Relaxed structures from a DFT study of an adatom of Bi on free-standing monolayer 1T-HfSe2

They can include metastable forms and reference structures, such as a clean host or a free molecule. Learned potentials proposed many of the starting structures, and made any amorphous part.

A slab (BiHf36Se72, charge +2, net moment 1 μB), relaxed in HSE06:
109
Lattice="22.623 0 0 -11.3115 19.5921 0 0 0 19" pbc="T T F"
Se 1.913 1.123 6.994
Se 5.682 1.115 7.039
Se 16.893 1.141 7.006
Se 20.715 1.102 7.005
Se 3.842 4.386 7.041
Se 18.771 4.393 7.006
Se -1.882 7.609 7.04
Se -3.771 10.876 7.032
Se 0.01 10.877 7.034
Se -5.654 14.14 7.018
Se -1.875 14.145 7.021
Se 1.898 14.147 7.035
Se 9.435 14.073 7.041
Se 13.188 14.116 7.038
Se -7.537 17.414 7.009
Se -3.76 17.421 7.019
Se 0.008 17.421 7.033
Se 3.782 17.419 7.042
Se 11.296 17.375 6.994
Se 9.431 1.108 7.054
Se 13.18 1.108 7.054
Se 0.014 4.297 7.101
Se 7.556 4.37 7.087
Se 11.301 4.371 7.083
Se 15.041 4.378 7.061
Se 1.903 7.607 7.066
Se 5.673 7.619 7.091
Se 9.425 7.621 7.105
Se 13.178 7.621 7.082
Se 16.943 7.625 7.053
Se 3.788 10.876 7.066
Se 7.551 10.872 7.091
Se 11.306 10.865 7.086
Se 15.068 10.872 7.053
Se 5.676 14.143 7.067
Se 7.598 17.433 7.102
Hf -11.262 19.564 8.395
Hf 18.721 0.091 8.494
Hf 2.049 3.334 8.534
Hf 20.593 3.335 8.493
Hf 9.45 16.15 8.534
Hf 9.44 3.269 8.645
Hf 13.161 3.277 8.64
Hf 16.873 3.32 8.623
Hf -0.002 6.542 8.603
Hf -3.796 6.586 8.605
Hf 15.055 6.557 8.639
Hf -5.656 9.811 8.601
Hf -1.879 9.804 8.586
Hf 1.879 9.806 8.602
Hf 5.657 9.796 8.644
Hf 13.202 9.783 8.643
Hf -7.515 13.048 8.589
Hf -3.755 13.057 8.577
Hf 0.002 13.061 8.589
Hf 3.76 13.064 8.603
Hf -9.388 16.281 8.553
Hf -5.628 16.311 8.563
Hf -1.873 16.317 8.578
Hf 1.882 16.318 8.588
Hf 5.646 16.325 8.606
Hf -7.482 19.583 8.554
Hf -3.746 19.578 8.59
Hf -0.012 19.587 8.602
Hf 3.711 19.587 8.607
Hf 5.729 3.268 8.652
Hf 7.555 6.537 8.674
Hf 11.303 6.537 8.668
Hf 3.796 6.582 8.657
Hf 9.428 9.782 8.674
Hf 7.51 13.014 8.657
Hf 11.347 12.998 8.651
Se -0.044 2.194 10.113
Se 3.771 2.159 10.147
Se 18.837 2.187 10.125
Se -1.908 5.423 10.131
Se -1.882 11.973 10.147
Se -3.77 15.238 10.135
Se 0.002 15.237 10.147
Se 11.328 15.249 10.146
Se -7.537 15.251 10.134
Se -9.459 18.523 10.075
Se -5.664 18.495 10.134
Se 5.662 18.535 10.132
Se 9.39 18.535 10.113
Se 7.551 2.149 10.193
Se 11.309 2.158 10.193
Se 15.07 2.174 10.179
Se 1.891 5.414 10.158
Se 5.656 5.435 10.207
Se 9.43 5.432 10.221
Se 13.199 5.442 10.206
Se 16.965 5.456 10.178
Se -3.764 8.72 10.164
Se -0.005 8.7 10.161
Se 3.757 8.72 10.202
Se 7.534 8.713 10.223
Se 11.324 8.711 10.221
Se 15.098 8.721 10.192
Se -5.643 11.985 10.155
Se 1.881 11.976 10.161
Se 5.639 11.979 10.203
Se 9.434 11.978 10.207
Se 13.228 11.98 10.193
Se 3.775 15.248 10.162
Se 7.57 15.25 10.158
Se -1.889 18.488 10.156
Se 1.878 18.493 10.165
Bi 21.905 0.416 12.006

A slab (BiHf36Se72, charge +1, net moment 2 μB), relaxed in HSE06:
109
Lattice="22.623 0 0 -11.3115 19.5921 0 0 0 19" pbc="T T F"
Se 5.708 1.131 6.644
Se 20.665 1.131 6.646
Se 13.186 14.084 6.644
Se 1.874 1.078 6.669
Se 9.431 1.105 6.696
Se 13.187 1.104 6.701
Se 16.942 1.105 6.697
Se -0.024 4.363 6.675
Se 3.773 4.363 6.674
Se 7.547 4.368 6.695
Se 11.307 4.363 6.712
Se 15.066 4.363 6.712
Se 18.825 4.368 6.697
Se -1.905 7.624 6.687
Se 1.874 7.627 6.673
Se 5.654 7.624 6.686
Se 9.424 7.621 6.7
Se 13.187 7.619 6.711
Se 16.949 7.621 6.701
Se -3.787 10.884 6.686
Se -0.012 10.89 6.677
Se 3.761 10.89 6.677
Se 7.536 10.884 6.686
Se 11.303 10.872 6.695
Se 15.07 10.872 6.695
Se -5.67 14.143 6.674
Se 9.42 14.144 6.674
Se -1.895 14.156 6.673
Se 1.875 14.158 6.678
Se 5.644 14.156 6.673
Se -7.566 17.43 6.668
Se -3.772 17.432 6.674
Se -0.007 17.43 6.687
Se 3.757 17.43 6.687
Se 7.521 17.432 6.675
Se 11.315 17.431 6.669
Hf 3.87 0.07 8.13
Hf 22.503 0.07 8.132
Hf 13.187 16.206 8.13
Hf 1.875 3.285 8.207
Hf 5.669 3.313 8.249
Hf -0.008 6.548 8.23
Hf 3.757 6.549 8.23
Hf -1.892 9.805 8.238
Hf 1.875 9.807 8.234
Hf 5.641 9.805 8.237
Hf 11.277 13.027 8.249
Hf 15.095 13.027 8.25
Hf -3.77 13.065 8.23
Hf -0.007 13.066 8.234
Hf 3.756 13.066 8.234
Hf 7.519 13.065 8.23
Hf -5.655 16.326 8.206
Hf -1.888 16.325 8.23
Hf 1.875 16.329 8.238
Hf 5.637 16.325 8.23
Hf 9.404 16.326 8.206
Hf 7.578 0.007 8.25
Hf 11.314 0.007 8.256
Hf 15.058 0.007 8.256
Hf 18.795 0.006 8.251
Hf 9.429 3.28 8.27
Hf 13.186 3.276 8.275
Hf 16.944 3.279 8.271
Hf 20.704 3.313 8.251
Hf 7.537 6.549 8.255
Hf 11.304 6.535 8.274
Hf 15.068 6.535 8.275
Hf 18.835 6.548 8.256
Hf 9.409 9.791 8.254
Hf 13.186 9.787 8.269
Hf 16.963 9.791 8.255
Se -9.436 18.509 9.684
Se -0.01 2.166 9.765
Se 3.76 2.167 9.763
Se 7.528 2.182 9.806
Se 11.301 2.177 9.825
Se 15.071 2.177 9.826
Se 18.845 2.182 9.808
Se 1.875 5.438 9.784
Se 13.186 5.449 9.834
Se -1.888 5.455 9.808
Se 5.637 5.455 9.807
Se 9.41 5.452 9.824
Se 16.962 5.452 9.826
Se -3.773 8.719 9.812
Se -0.007 8.713 9.795
Se 3.757 8.713 9.794
Se 7.522 8.719 9.812
Se 11.295 8.717 9.824
Se 15.077 8.717 9.825
Se -5.657 11.983 9.808
Se -1.895 11.983 9.795
Se 1.875 11.98 9.795
Se 5.645 11.983 9.794
Se 9.407 11.983 9.807
Se 13.186 11.982 9.806
Se -0.013 15.243 9.795
Se 3.763 15.242 9.795
Se 7.54 15.25 9.784
Se -7.566 15.253 9.763
Se -3.791 15.25 9.783
Se 11.316 15.253 9.763
Se -5.681 18.518 9.763
Se -1.895 18.5 9.808
Se 1.875 18.501 9.813
Se 5.644 18.5 9.808
Se 9.431 18.518 9.765
Bi -9.427 18.503 12.356

A slab (BiHf36Se72, charge +1), relaxed in HSE06:
109
Lattice="22.623 0 0 -11.3115 19.5921 0 0 0 19" pbc="T T F"
Se 9.419 1.104 6.998
Se 13.189 1.099 6.992
Se 16.931 1.127 7.011
Se 11.285 4.372 7.011
Se 15.056 4.369 7
Se 18.801 4.367 7.011
Se -1.862 7.591 7.027
Se 13.168 7.633 7.011
Se 16.954 7.621 6.992
Se -3.759 10.871 6.976
Se 0.021 10.864 7.002
Se 3.785 10.876 7.049
Se 15.065 10.883 6.998
Se -5.655 14.146 6.98
Se -1.866 14.139 6.968
Se 1.913 14.142 7.002
Se -7.548 17.419 7.026
Se -3.767 17.417 6.98
Se 0.018 17.412 6.975
Se 3.806 17.41 7.027
Se 5.646 1.106 7.061
Se 3.775 4.331 7.109
Se 7.51 4.359 7.066
Se 1.889 7.583 7.079
Se 5.641 7.608 7.079
Se 9.402 7.633 7.057
Se 7.543 10.903 7.079
Se 11.291 10.909 7.066
Se 13.177 14.15 7.061
Se 5.689 14.165 7.079
Se 9.448 14.158 7.109
Se 0.017 4.279 7.169
Se 7.614 17.438 7.169
Se 1.796 1.041 7.261
Se 20.845 1.027 7.256
Se 11.308 17.516 7.26
Hf -5.658 9.812 8.532
Hf -1.88 9.799 8.55
Hf -3.756 13.056 8.522
Hf 0.007 13.058 8.544
Hf -5.633 16.313 8.548
Hf -1.873 16.317 8.522
Hf 1.885 16.32 8.55
Hf -0.015 19.586 8.532
Hf 18.745 0.103 8.558
Hf 9.429 3.265 8.581
Hf 13.159 3.275 8.557
Hf 16.878 3.317 8.602
Hf 20.595 3.307 8.558
Hf -0.014 6.523 8.646
Hf 7.543 6.534 8.634
Hf 11.298 6.539 8.592
Hf -3.792 6.578 8.571
Hf 15.055 6.558 8.557
Hf 1.88 9.795 8.59
Hf 5.655 9.796 8.621
Hf 9.425 9.793 8.634
Hf 13.198 9.794 8.581
Hf -7.517 13.06 8.555
Hf 3.769 13.067 8.59
Hf -9.384 16.3 8.623
Hf 5.655 16.343 8.646
Hf -7.496 19.569 8.623
Hf -3.757 19.573 8.555
Hf 3.719 19.587 8.571
Hf 1.999 3.276 8.667
Hf 5.701 3.256 8.675
Hf 3.775 6.556 8.668
Hf 7.521 13.045 8.669
Hf 11.343 13.027 8.676
Hf 9.474 16.223 8.667
Hf -11.224 19.542 9.038
Se 11.309 2.163 10.119
Se 15.037 2.187 10.13
Se 13.192 5.445 10.123
Se 16.936 5.476 10.13
Se -3.779 8.731 10.114
Se 15.093 8.717 10.12
Se -5.628 11.968 10.099
Se -1.882 11.975 10.097
Se 1.874 11.98 10.133
Se -7.476 15.2 10.143
Se -3.743 15.222 10.089
Se 0 15.235 10.097
Se -5.59 18.467 10.143
Se -1.867 18.483 10.099
Se 1.86 18.499 10.114
Se 7.577 2.142 10.165
Se 3.806 2.154 10.239
Se 18.773 2.223 10.175
Se 1.887 5.448 10.22
Se 5.669 5.445 10.206
Se 9.437 5.431 10.159
Se -1.95 5.472 10.157
Se -0.016 8.725 10.153
Se 3.759 8.727 10.19
Se 7.537 8.71 10.187
Se 11.327 8.704 10.159
Se 5.634 11.973 10.19
Se 9.431 11.961 10.206
Se 13.245 11.959 10.165
Se 3.748 15.243 10.153
Se 7.537 15.234 10.22
Se 11.349 15.219 10.239
Se 5.598 18.545 10.157
Se -0.122 2.381 10.339
Se -9.192 18.368 10.287
Se 9.189 18.508 10.339
Bi 22.012 0.353 12.032

A slab (BiHf36Se72, net moment 1 μB), relaxed in HSE06:
109
Lattice="22.623 0 0 -11.3115 19.5921 0 0 0 19" pbc="T T F"
Se 9.425 1.097 7.03
Se 13.209 1.09 7.015
Se 15.095 4.34 7.02
Se 18.854 4.333 7.049
Se 11.308 4.353 7.02
Se -1.869 7.601 7.005
Se 1.888 7.601 7.026
Se 5.663 7.613 7.03
Se 9.424 7.616 7.02
Se 13.193 7.616 7.001
Se 16.97 7.611 6.99
Se -3.765 10.887 6.972
Se 0.008 10.882 6.979
Se 3.78 10.886 6.996
Se 7.548 10.893 7.016
Se 11.307 10.901 7.02
Se 15.077 10.89 6.99
Se -5.663 14.173 7.005
Se -1.884 14.157 6.979
Se 1.897 14.156 6.985
Se 5.67 14.166 7.018
Se 13.179 14.159 7.048
Se -3.784 17.427 7.026
Se 0.006 17.422 6.996
Se 3.792 17.419 7.018
Se 5.652 1.112 7.091
Se 17.001 1.08 7.066
Se 0.011 4.306 7.108
Se 3.788 4.338 7.093
Se 7.525 4.344 7.063
Se 9.437 14.182 7.067
Se -7.578 17.449 7.111
Se 7.57 17.431 7.078
Se 1.785 1.03 7.323
Se 20.859 1.02 7.273
Se 11.313 17.553 7.273
Hf -5.652 9.797 8.53
Hf -1.887 9.798 8.537
Hf 1.884 9.803 8.548
Hf -3.768 13.058 8.537
Hf 0.004 13.063 8.532
Hf -1.879 16.322 8.547
Hf 9.445 3.269 8.596
Hf 13.2 3.266 8.572
Hf 16.952 3.265 8.616
Hf 20.687 3.26 8.626
Hf -3.765 6.537 8.57
Hf -0.009 6.534 8.607
Hf 7.553 6.544 8.596
Hf 11.322 6.536 8.575
Hf 15.089 6.537 8.554
Hf 3.774 6.56 8.604
Hf 5.66 9.808 8.562
Hf 9.429 9.797 8.573
Hf 13.206 9.797 8.554
Hf 11.303 13.046 8.618
Hf -7.532 13.06 8.57
Hf 3.773 13.067 8.553
Hf 7.539 13.072 8.582
Hf -5.656 16.317 8.608
Hf 1.892 16.326 8.553
Hf 5.666 16.332 8.6
Hf 13.166 16.279 8.625
Hf -3.742 19.58 8.604
Hf 0.014 19.59 8.562
Hf 3.779 19.585 8.581
Hf 3.837 0.033 8.654
Hf 18.858 0.003 8.666
Hf 1.943 3.305 8.656
Hf 5.693 3.287 8.684
Hf 9.431 16.329 8.666
Hf 0.006 0.002 9.127
Se 11.326 2.17 10.137
Se 15.066 2.174 10.148
Se 13.206 5.448 10.123
Se 9.443 5.451 10.144
Se 16.96 5.466 10.133
Se -3.77 8.733 10.101
Se -0.002 8.739 10.118
Se 3.77 8.742 10.132
Se 7.542 8.723 10.137
Se 11.322 8.712 10.123
Se 15.093 8.713 10.106
Se -5.633 11.96 10.101
Se -1.879 11.976 10.091
Se 1.88 11.98 10.101
Se 5.644 11.974 10.125
Se 9.415 11.959 10.149
Se 13.214 11.953 10.133
Se -3.743 15.22 10.118
Se 0.004 15.23 10.101
Se 3.755 15.229 10.123
Se -1.855 18.486 10.132
Se 1.881 18.493 10.125
Se 7.581 2.17 10.181
Se 18.818 2.202 10.217
Se -1.914 5.508 10.162
Se 1.906 5.514 10.186
Se 5.67 5.48 10.181
Se -7.498 15.179 10.161
Se 7.507 15.205 10.178
Se 11.316 15.194 10.217
Se -5.582 18.486 10.185
Se 5.61 18.49 10.178
Se 3.794 2.19 10.25
Se 9.247 18.4 10.338
Se -0.03 2.519 10.365
Se -9.142 18.305 10.364
Bi 0.651 0.357 12.028

A slab (BiHf36Se72, net moment 3 μB), relaxed in HSE06:
109
Lattice="22.623 0 0 -11.3115 19.5921 0 0 0 19" pbc="T T F"
Se 1.889 1.092 6.253
Se 5.655 1.089 6.261
Se 9.425 1.089 6.264
Se 13.194 1.089 6.263
Se 16.964 1.089 6.26
Se 20.73 1.092 6.252
Se -0.002 4.357 6.259
Se 3.769 4.355 6.261
Se 7.539 4.354 6.264
Se 11.309 4.354 6.264
Se 15.08 4.354 6.263
Se 18.85 4.355 6.261
Se -1.888 7.621 6.263
Se 1.884 7.621 6.263
Se 5.654 7.62 6.263
Se 9.424 7.619 6.264
Se 13.194 7.619 6.263
Se 16.965 7.62 6.263
Se -3.773 10.885 6.264
Se -0.002 10.885 6.264
Se 3.768 10.885 6.264
Se 7.539 10.885 6.263
Se 11.309 10.885 6.262
Se 15.08 10.885 6.263
Se -5.657 14.15 6.262
Se 5.653 14.149 6.262
Se 9.423 14.15 6.26
Se 13.195 14.15 6.261
Se -1.887 14.15 6.264
Se 1.883 14.15 6.263
Se -7.541 17.415 6.259
Se -3.772 17.416 6.263
Se -0.002 17.416 6.264
Se 3.767 17.416 6.262
Se 7.537 17.414 6.258
Se 11.309 17.409 6.252
Hf -0.002 0 7.792
Hf 3.768 -0.001 7.817
Hf 7.539 0.001 7.82
Hf 11.31 0.001 7.822
Hf 15.08 0.001 7.819
Hf 18.851 -0.001 7.816
Hf -1.885 3.266 7.816
Hf 1.882 3.266 7.817
Hf 5.653 3.265 7.819
Hf 9.424 3.266 7.821
Hf 13.195 3.266 7.821
Hf 16.967 3.265 7.819
Hf -0.002 6.531 7.818
Hf 3.769 6.531 7.82
Hf 7.539 6.531 7.821
Hf 11.31 6.531 7.821
Hf 15.08 6.531 7.82
Hf 18.85 6.53 7.82
Hf -5.658 9.796 7.821
Hf -1.888 9.796 7.821
Hf 1.883 9.797 7.821
Hf 5.654 9.797 7.821
Hf 9.424 9.797 7.82
Hf 13.195 9.797 7.82
Hf -3.773 13.062 7.821
Hf -0.002 13.062 7.821
Hf 3.768 13.062 7.821
Hf 7.539 13.062 7.819
Hf 11.309 13.063 7.818
Hf 15.079 13.062 7.819
Hf -9.427 16.328 7.817
Hf -5.658 16.327 7.818
Hf -1.888 16.327 7.821
Hf 1.883 16.327 7.821
Hf 5.653 16.327 7.817
Hf 9.423 16.328 7.817
Se -0.003 2.169 9.368
Se 3.767 2.176 9.375
Se 7.538 2.177 9.378
Se 11.31 2.178 9.379
Se 15.081 2.177 9.377
Se 18.852 2.176 9.375
Se -1.887 5.441 9.376
Se 1.882 5.441 9.376
Se 5.653 5.442 9.378
Se 9.424 5.443 9.379
Se 13.195 5.443 9.378
Se 16.966 5.442 9.377
Se -3.773 8.707 9.378
Se -0.002 8.707 9.378
Se 3.768 8.708 9.378
Se 7.539 8.708 9.378
Se 11.309 8.709 9.378
Se 15.08 8.708 9.378
Se -5.659 11.974 9.378
Se -1.887 11.974 9.379
Se 1.883 11.974 9.378
Se 5.654 11.974 9.378
Se 9.424 11.975 9.377
Se 13.194 11.974 9.377
Se -7.544 15.24 9.376
Se -3.774 15.24 9.377
Se -0.002 15.239 9.378
Se 3.769 15.239 9.377
Se 7.54 15.24 9.375
Se 11.309 15.241 9.374
Se -9.435 18.508 9.369
Se -5.66 18.504 9.376
Se -1.888 18.504 9.378
Se 1.884 18.504 9.378
Se 5.656 18.504 9.375
Se 9.431 18.508 9.368
Bi 22.557 0.065 12.748

A slab (BiHf36Se72, charge -1, net moment 2 μB), relaxed in HSE06:
109
Lattice="22.623 0 0 -11.3115 19.5921 0 0 0 19" pbc="T T F"
Se 9.422 1.096 6.92
Se 13.207 1.088 6.911
Se 15.101 4.343 6.928
Se 11.311 4.355 6.916
Se -1.874 7.603 6.928
Se 1.884 7.605 6.94
Se 5.655 7.614 6.941
Se 9.424 7.621 6.923
Se 13.195 7.619 6.916
Se 16.973 7.61 6.91
Se -3.77 10.884 6.903
Se 0.002 10.88 6.905
Se 3.774 10.883 6.92
Se 7.546 10.888 6.94
Se 15.074 10.884 6.919
Se -5.673 14.167 6.934
Se -1.892 14.154 6.897
Se 1.891 14.151 6.905
Se 5.667 14.159 6.94
Se -3.794 17.422 6.935
Se 0.001 17.416 6.903
Se 3.79 17.413 6.929
Se 5.654 1.117 6.965
Se 17.001 1.077 6.97
Se 0.01 4.324 6.996
Se 3.758 4.336 7
Se 18.878 4.33 6.969
Se 7.528 4.352 6.953
Se 11.307 10.897 6.952
Se 13.171 14.136 6.962
Se 9.436 14.17 6.999
Se 7.571 17.423 6.996
Se -7.595 17.447 7.061
Se 1.778 1.021 7.227
Se 20.872 1.011 7.198
Se 11.316 17.543 7.226
Hf 7.569 0.001 8.508
Hf 11.321 0.005 8.459
Hf 9.433 3.272 8.487
Hf 13.196 3.268 8.47
Hf 16.967 3.265 8.517
Hf -3.764 6.524 8.488
Hf -0.004 6.525 8.518
Hf 3.769 6.538 8.512
Hf 7.55 6.54 8.499
Hf 11.312 6.531 8.481
Hf 15.08 6.53 8.47
Hf -1.889 9.797 8.464
Hf 1.883 9.797 8.475
Hf 5.656 9.796 8.486
Hf 9.423 9.784 8.499
Hf 13.195 9.787 8.487
Hf 16.968 9.786 8.459
Hf -7.528 13.036 8.505
Hf -3.776 13.065 8.46
Hf -0.004 13.064 8.455
Hf 3.769 13.063 8.475
Hf 7.534 13.06 8.512
Hf 13.166 16.211 8.546
Hf -5.665 16.332 8.527
Hf -1.891 16.33 8.46
Hf 1.883 16.33 8.465
Hf 5.659 16.333 8.519
Hf 3.78 19.59 8.489
Hf 18.867 0.008 8.573
Hf 3.854 0.084 8.551
Hf 1.892 3.276 8.595
Hf 5.678 3.302 8.563
Hf 20.738 3.25 8.571
Hf 11.291 13.025 8.561
Hf 9.42 16.317 8.594
Hf -11.298 19.585 9.086
Se 11.319 2.174 10.032
Se 15.064 2.177 10.047
Se 13.198 5.442 10.036
Se 16.958 5.459 10.047
Se -3.774 8.723 10.028
Se -0.007 8.733 10.039
Se 15.089 8.703 10.031
Se -5.638 11.957 10.038
Se -1.887 11.978 10.016
Se 1.872 11.981 10.027
Se -3.751 15.227 10.038
Se -0.005 15.237 10.016
Se 3.745 15.232 10.039
Se -1.861 18.496 10.039
Se 1.87 18.499 10.028
Se 7.573 2.182 10.072
Se 18.813 2.2 10.125
Se 9.433 5.446 10.05
Se -1.905 5.498 10.088
Se 1.893 5.503 10.104
Se 5.664 5.475 10.091
Se 3.764 8.731 10.05
Se 7.532 8.713 10.057
Se 11.312 8.7 10.05
Se 13.208 11.944 10.071
Se 5.633 11.968 10.05
Se 9.402 11.95 10.091
Se -7.509 15.175 10.091
Se 7.493 15.201 10.104
Se -5.585 18.506 10.094
Se 5.599 18.493 10.09
Se 3.81 2.205 10.157
Se 11.309 15.191 10.155
Se -0.012 2.427 10.266
Se -9.131 18.329 10.253
Se 9.206 18.387 10.266
Bi -10.759 19.293 12.103

A slab (BiHf36Se72, charge -1, net moment 2 μB), relaxed in HSE06:
109
Lattice="22.623 0 0 -11.3115 19.5921 0 0 0 19" pbc="T T F"
Se 9.416 1.083 6.815
Se 13.209 1.083 6.815
Se 7.515 4.338 6.829
Se 11.312 4.349 6.805
Se 15.11 4.338 6.829
Se -1.875 7.603 6.829
Se 1.877 7.603 6.829
Se 5.647 7.612 6.814
Se 9.424 7.621 6.805
Se 13.201 7.621 6.804
Se 16.978 7.612 6.814
Se -3.768 10.885 6.803
Se 0.001 10.88 6.802
Se 3.771 10.886 6.804
Se 7.544 10.897 6.814
Se 11.313 10.916 6.828
Se 15.082 10.897 6.814
Se -5.664 14.167 6.829
Se -1.888 14.152 6.803
Se 1.891 14.153 6.803
Se 5.667 14.167 6.831
Se -3.788 17.415 6.83
Se 0.002 17.414 6.805
Se 3.791 17.415 6.831
Se 5.62 1.075 6.876
Se 17.006 1.075 6.876
Se 0.001 4.326 6.88
Se 3.742 4.328 6.876
Se 18.883 4.329 6.875
Se 9.435 14.19 6.875
Se 13.191 14.188 6.874
Se -7.563 17.429 6.88
Se 7.566 17.429 6.883
Se 1.762 1.017 7.104
Se 20.863 1.016 7.102
Se 11.312 17.56 7.104
Hf 11.312 0.001 8.362
Hf 5.634 3.252 8.429
Hf 9.421 3.262 8.362
Hf 13.204 3.262 8.363
Hf 16.99 3.254 8.427
Hf -3.759 6.52 8.39
Hf 0.001 6.511 8.413
Hf 3.762 6.521 8.39
Hf 7.536 6.527 8.362
Hf 11.313 6.531 8.355
Hf 15.089 6.528 8.362
Hf -5.656 9.796 8.36
Hf -1.885 9.791 8.365
Hf 1.887 9.791 8.365
Hf 5.658 9.795 8.361
Hf 9.428 9.803 8.362
Hf 13.198 9.803 8.361
Hf -7.544 13.076 8.39
Hf -3.774 13.064 8.365
Hf 0.001 13.062 8.355
Hf 3.777 13.064 8.366
Hf 7.546 13.075 8.391
Hf 11.314 13.087 8.427
Hf -5.673 16.337 8.414
Hf -1.888 16.33 8.366
Hf 1.891 16.33 8.367
Hf 5.676 16.338 8.415
Hf -3.783 19.588 8.391
Hf 3.785 19.589 8.392
Hf 18.872 0.001 8.485
Hf -1.873 3.25 8.481
Hf 1.876 3.251 8.484
Hf -9.432 16.345 8.481
Hf 9.436 16.341 8.485
Hf -7.558 19.59 8.484
Hf 0.002 0.001 8.98
Se 7.563 2.176 9.947
Se 11.312 2.177 9.919
Se 15.063 2.177 9.947
Se 9.431 5.444 9.916
Se 13.195 5.445 9.916
Se 5.667 5.461 9.947
Se 16.958 5.461 9.947
Se -3.772 8.724 9.926
Se 0.001 8.729 9.932
Se 3.774 8.724 9.926
Se 7.542 8.707 9.919
Se 11.313 8.704 9.916
Se 15.083 8.708 9.919
Se -5.642 11.963 9.926
Se -1.88 11.975 9.916
Se 1.882 11.975 9.916
Se 5.645 11.963 9.927
Se 9.418 11.955 9.947
Se 13.209 11.955 9.946
Se -3.751 15.227 9.933
Se 0.001 15.233 9.916
Se 3.753 15.227 9.934
Se -1.869 18.498 9.927
Se 1.872 18.498 9.928
Se 3.804 2.196 10.044
Se 18.82 2.197 10.043
Se -1.899 5.498 9.991
Se 1.901 5.499 9.991
Se -7.499 15.197 9.992
Se 7.502 15.197 9.993
Se 11.313 15.199 10.043
Se -5.599 18.488 9.992
Se 5.601 18.489 9.993
Se 0 2.427 10.172
Se -9.209 18.378 10.174
Se 9.215 18.382 10.173
Bi 0.026 0.013 12.198

A slab (BiHf36Se72, charge +2, net moment 1 μB), relaxed in rev-vdW-DF2:
109
Lattice="22.4991 0 0 -11.2495 19.4848 0 0 0 19" pbc="T T F"
Se 1.902 1.108 6.982
Se 5.651 1.11 7.026
Se 9.377 1.106 7.042
Se 13.105 1.108 7.041
Se 16.795 1.142 6.99
Se 20.607 1.093 6.991
Se 3.824 4.36 7.025
Se 18.659 4.371 6.993
Se -1.877 7.566 7.019
Se 1.891 7.561 7.039
Se 16.844 7.583 7.045
Se -3.756 10.816 7.015
Se 0.006 10.817 7.005
Se 3.768 10.814 7.036
Se 14.981 10.811 7.046
Se 9.386 13.993 7.023
Se 13.115 14.036 7.027
Se -5.628 14.062 7.005
Se -1.871 14.069 6.998
Se 1.884 14.07 7.002
Se 5.647 14.066 7.036
Se -7.497 17.318 6.997
Se -3.744 17.328 7.004
Se 0.004 17.33 7.011
Se 3.759 17.327 7.014
Se 11.242 17.285 6.981
Se 0.013 4.272 7.081
Se 7.515 4.346 7.078
Se 11.237 4.349 7.077
Se 14.956 4.356 7.056
Se 5.644 7.574 7.071
Se 9.375 7.577 7.097
Se 13.103 7.58 7.079
Se 7.513 10.81 7.071
Se 11.245 10.804 7.079
Se 7.558 17.338 7.078
Hf -11.202 19.457 8.412
Hf 18.616 0.095 8.485
Hf 2.038 3.311 8.531
Hf 20.476 3.316 8.487
Hf 9.401 16.064 8.529
Hf 16.781 3.301 8.64
Hf -0.003 6.505 8.599
Hf -3.772 6.554 8.609
Hf 5.625 9.742 8.637
Hf -5.625 9.759 8.607
Hf -1.868 9.752 8.579
Hf 1.867 9.751 8.587
Hf -7.474 12.978 8.597
Hf -3.736 12.989 8.576
Hf 0.001 12.989 8.579
Hf 3.739 12.993 8.584
Hf -9.342 16.188 8.559
Hf -5.604 16.226 8.566
Hf -1.867 16.226 8.574
Hf 1.87 16.226 8.575
Hf 5.615 16.235 8.594
Hf -7.44 19.481 8.559
Hf -3.726 19.469 8.594
Hf -0.014 19.477 8.601
Hf 3.688 19.475 8.604
Hf 5.7 3.25 8.66
Hf 9.391 3.251 8.656
Hf 13.089 3.258 8.651
Hf 3.774 6.546 8.654
Hf 7.512 6.502 8.681
Hf 11.24 6.501 8.684
Hf 14.973 6.52 8.654
Hf 9.375 9.728 8.681
Hf 13.13 9.727 8.659
Hf 7.468 12.944 8.652
Hf 11.285 12.923 8.66
Se -0.038 2.206 10.129
Se 18.737 2.171 10.141
Se -1.896 5.393 10.146
Se -9.397 18.416 10.103
Se 5.63 18.43 10.142
Se 9.319 18.415 10.127
Se 3.746 2.146 10.17
Se 7.506 2.134 10.218
Se 11.245 2.142 10.218
Se 14.986 2.156 10.203
Se 1.876 5.386 10.17
Se 5.62 5.408 10.227
Se 9.374 5.402 10.249
Se 13.126 5.411 10.236
Se 16.875 5.428 10.205
Se -3.739 8.675 10.183
Se -0.003 8.654 10.169
Se 3.731 8.675 10.211
Se 7.485 8.669 10.243
Se 15.016 8.676 10.222
Se -5.61 11.921 10.177
Se -1.869 11.908 10.157
Se 1.871 11.911 10.162
Se 5.602 11.917 10.209
Se 9.375 11.915 10.227
Se 13.154 11.918 10.221
Se -7.496 15.169 10.158
Se -3.748 15.155 10.152
Se 0.004 15.152 10.155
Se 3.753 15.162 10.165
Se 7.523 15.168 10.167
Se 11.263 15.169 10.169
Se -5.634 18.393 10.157
Se -1.878 18.384 10.174
Se 1.868 18.386 10.178
Se 11.257 8.666 10.251
Bi 21.88 0.359 12.019
